Relaxed surfaces of ZrTiZnN (P63mc)

Miller indices refer to the conventional cell with roughly a = 3.2 Å, c = 13.2 Å. A slab's termination, or an adsorbate's site, needn't be the most stable one. Unless it was free, the lattice is the bulk crystal's, which may come from another functional.

A (0001) slab (2 N, 2 Ti, 2 Zn and 2 Zr atoms), relaxed in RPBE with the first 4 atoms held:
8
Lattice="3.1817 0 0 -1.5908 2.7554 0 0 0 26.5514" pbc="T T F"
Zn 1.591 0.918 6.35
Ti 0 1.837 8.45
N 0 0 9.518
Zr 1.591 0.918 10.845
Zn 0 1.837 13.216
Ti 1.591 0.918 15.452
N 0 0 16.476
Zr 0 1.837 17.82

A (0001) slab with H added as an adsorbate (1 H, 8 N, 8 Ti, 8 Zn and 8 Zr atoms), relaxed in RPBE with the first 16 atoms held:
33
Lattice="6.3634 0 0 -3.1817 5.5108 0 0 0 26.5514" pbc="T T F"
Zn 1.591 0.918 6.35
Zn 4.773 0.918 6.35
Zn 0 3.674 6.35
Zn 3.182 3.674 6.35
Ti 0 1.837 8.45
Ti 3.182 1.837 8.45
Ti -1.591 4.592 8.45
Ti 1.591 4.592 8.45
N 0 0 9.518
N 3.182 0 9.518
N -1.591 2.755 9.518
N 1.591 2.755 9.518
Zr 1.591 0.918 10.845
Zr 4.773 0.918 10.845
Zr 0 3.674 10.845
Zr 3.182 3.674 10.845
Zn -0.011 1.843 13.217
Zn 3.193 1.843 13.217
Zn -1.591 4.58 13.217
Zn 1.591 4.592 13.212
Ti 1.591 0.918 15.437
Ti 4.773 0.924 15.449
Ti -0.004 3.671 15.449
Ti 3.186 3.671 15.449
N 0.005 0.003 16.47
N 3.177 0.003 16.47
N 1.591 2.75 16.47
N -1.591 2.755 16.474
Zr 0.005 1.834 17.818
Zr 3.177 1.834 17.818
Zr -1.591 4.598 17.818
Zr 1.591 4.592 17.798
H 1.591 0.918 18.88

A (0001) slab with H added as an adsorbate (1 H, 8 N, 8 Ti, 8 Zn and 8 Zr atoms), relaxed in RPBE with the first 16 atoms held:
33
Lattice="6.3634 0 0 -3.1817 5.5108 0 0 0 26.5514" pbc="T T F"
Zn 1.591 0.918 6.35
Zn 4.773 0.918 6.35
Zn 0 3.674 6.35
Zn 3.182 3.674 6.35
Ti 0 1.837 8.45
Ti 3.182 1.837 8.45
Ti -1.591 4.592 8.45
Ti 1.591 4.592 8.45
N 0 0 9.518
N 3.182 0 9.518
N -1.591 2.755 9.518
N 1.591 2.755 9.518
Zr 1.591 0.918 10.845
Zr 4.773 0.918 10.845
Zr 0 3.674 10.845
Zr 3.182 3.674 10.845
Zn 0 1.839 13.216
Zn 3.182 1.837 13.209
Zn -1.589 4.591 13.216
Zn 1.589 4.591 13.216
Ti 1.596 0.921 15.448
Ti 4.768 0.921 15.448
Ti 0 3.674 15.446
Ti 3.182 3.668 15.448
N 0 0 16.444
N -1.579 2.762 16.481
N 1.579 2.762 16.481
N 0 5.497 16.481
Zr 0 1.822 17.835
Zr 3.182 1.837 17.803
Zr -1.604 4.6 17.835
Zr 1.604 4.6 17.835
H 0 0 19.021

A (0001) slab with OH added as an adsorbate (1 H, 8 N, 1 O, 8 Ti, 8 Zn and 8 Zr atoms), relaxed in RPBE with the first 16 atoms held:
34
Lattice="6.3634 0 0 -3.1817 5.5108 0 0 0 26.5514" pbc="T T F"
Zn 1.591 0.918 6.35
Zn 4.773 0.918 6.35
Zn 0 3.674 6.35
Zn 3.182 3.674 6.35
Ti 0 1.837 8.45
Ti 3.182 1.837 8.45
Ti -1.591 4.592 8.45
Ti 1.591 4.592 8.45
N 0 0 9.518
N 3.182 0 9.518
N -1.591 2.755 9.518
N 1.591 2.755 9.518
Zr 1.591 0.918 10.845
Zr 4.773 0.918 10.845
Zr 0 3.674 10.845
Zr 3.182 3.674 10.845
Zn -0.008 1.84 13.217
Zn 3.189 1.84 13.218
Zn -1.591 4.583 13.218
Zn 1.59 4.592 13.201
Ti 1.59 0.917 15.443
Ti 4.772 0.929 15.44
Ti -0.01 3.667 15.44
Ti 3.191 3.667 15.44
N 0.01 0.005 16.471
N 3.171 0.005 16.471
N 1.59 2.742 16.47
N -1.591 2.755 16.47
Zr 1.591 4.591 17.741
Zr 0.001 1.835 17.831
Zr 3.179 1.835 17.831
Zr -1.591 4.593 17.832
O 1.591 0.917 19.211
H 1.593 0.922 20.179
